Relaxed structures: I41md NbP(001) on F-43m BN(110)

5 cells of NbP(001) on 6 of BN(110), with [120] along [001]; the film is strained by +2.7% and −3.1% in the plane and +0.4% along its normal. The learned potential PET-MAD placed the film on the substrate, for up to three pairs of terminations. DFT then relaxed up to 6 Å on each side of the interface, with the rest of the substrate held and the rest of the film rigid, and the same atoms of each slab alone.

The strained slab of I41md NbP(001) alone (25 Nb and 25 P atoms), relaxed in r2SCAN+rVV10:
50
Lattice="0 7.2211 0 -7.6592 0 0 0 0 25.6" pbc="T T F"
Nb -1.137 0.633 6.611
Nb -5.73 2.077 6.611
Nb -2.667 3.522 6.611
Nb -7.263 4.966 6.611
Nb -4.199 6.411 6.612
P -3.433 1.356 7.443
P -0.369 2.799 7.442
P -4.965 4.244 7.442
P -1.901 5.688 7.442
P -6.497 7.132 7.442
Nb -7.262 1.356 9.371
Nb -4.199 2.801 9.372
Nb -1.135 4.245 9.372
Nb -5.73 5.689 9.371
Nb -2.667 7.133 9.372
P -4.964 0.634 10.34
P -1.901 2.078 10.34
P -6.496 3.523 10.34
P -3.433 4.967 10.34
P -0.369 6.411 10.34
Nb -3.432 1.356 12.223
Nb -0.368 2.801 12.223
Nb -4.964 4.245 12.223
Nb -1.9 5.689 12.223
Nb -6.496 7.133 12.223
P -1.133 0.634 13.18
P -5.729 2.079 13.18
P -2.665 3.523 13.18
P -7.261 4.967 13.18
P -4.197 6.411 13.18
Nb -4.959 0.633 15.08
Nb -1.895 2.078 15.08
Nb -6.491 3.522 15.08
Nb -3.427 4.966 15.08
Nb -0.363 6.41 15.08
P -7.256 1.354 16.05
P -4.193 2.798 16.05
P -1.129 4.242 16.05
P -5.725 5.687 16.05
P -2.661 7.131 16.05
Nb -1.126 0.632 17.976
Nb -5.721 2.076 17.976
Nb -2.658 3.52 17.976
Nb -7.253 4.965 17.976
Nb -4.189 6.409 17.976
P -3.426 1.354 18.883
P -0.362 2.798 18.883
P -4.958 4.242 18.883
P -1.894 5.687 18.883
P -6.49 7.131 18.883
